Orthorhombic RbTiSSe from first principles

RbTiSSe was built from KTiSSe (Pmm2; itself a randomly generated crystal) by replacing K by Rb.

How was it computed?
Our DFT code relaxed the cell in LDA, with our DFT code's soft PAW datasets, plane waves to 420 eV, Gaussian smearing of 0.1 eV. That geometry also served for PBEsol (VASP). A copy was also relaxed with the machine-learned potential PET-OMat-S.

Computing times, on virtual CPUs of a shared Intel Xeon (Granite Rapids) server
Method | k-points | One run
LDA (our DFT code) | 9×9×5 | 3.2 min on 1 CPU
PBEsol (VASP) | 9×9×5 | not given
r2SCAN (our DFT code) | 9×9×5 | 3.5 min on 1 CPU
HSE06 (our DFT code) | 5×5×3 | 1.9 min on 4 CPUs
PET-OMat-S | n/a | under 1 s on 1 CPU
One run is the wall time to compute the 4-atom cell from scratch, at fixed geometry with those k-points, plus any analysis of its bands, orbitals and charges, which differs between methods.

A machine-learned potential finds that this structure, once disturbed, distorts and gains at least 98 meV per atom. The density of states is a broadened average over interpolated bands, and can be 20% or more from the value at the Fermi level itself. The formation energy's elemental references include the S8 molecule. The Fermi velocity is from interpolated bands, which at times puts it 10 to 20% too low. Bulk RbTiSSe was computed with parallel spins. At its relaxed geometry under LDA, the lower of two antiparallel starts ends within 15 meV per magnetic atom, so the true order is left open.

Where are the atoms?
data_RbTiSSe
_symmetry_space_group_name_H-M 'Pmm2'
_symmetry_Int_Tables_number 25
_cell_length_a 3.91
_cell_length_b 4.073
_cell_length_c 7.442
_cell_angle_alpha 90
_cell_angle_beta 90
_cell_angle_gamma 90
loop_
_atom_site_label
_atom_site_fract_x
_atom_site_fract_y
_atom_site_fract_z
S1 0.5 0 0.834
Rb1 0.5 0.5 0.5201
Ti1 0 0 0.9991
Se1 0 0.5 0.1767

What does the calculation predict?
Property | LDA | PET-OMat-S | PBEsol
Formation energy (eV/atom) | −1.065 | −1.040 | n/a
Spin moment per atom (μB) | 0.23 | n/a | 0.25
Volume per atom (Å³) | 29.63 | 32.78 | n/a
Density of states at E_F (states/eV per atom) | 0.75 | n/a | 0.64
Mean Fermi velocity (10⁵ m/s) | 1.3 | n/a | 1.3

It has no band gap in LDA, and the states at the Fermi level are mainly Ti d.

What is known of its stability?
At 0 K, PET-OMat-S finds it unstable against strain.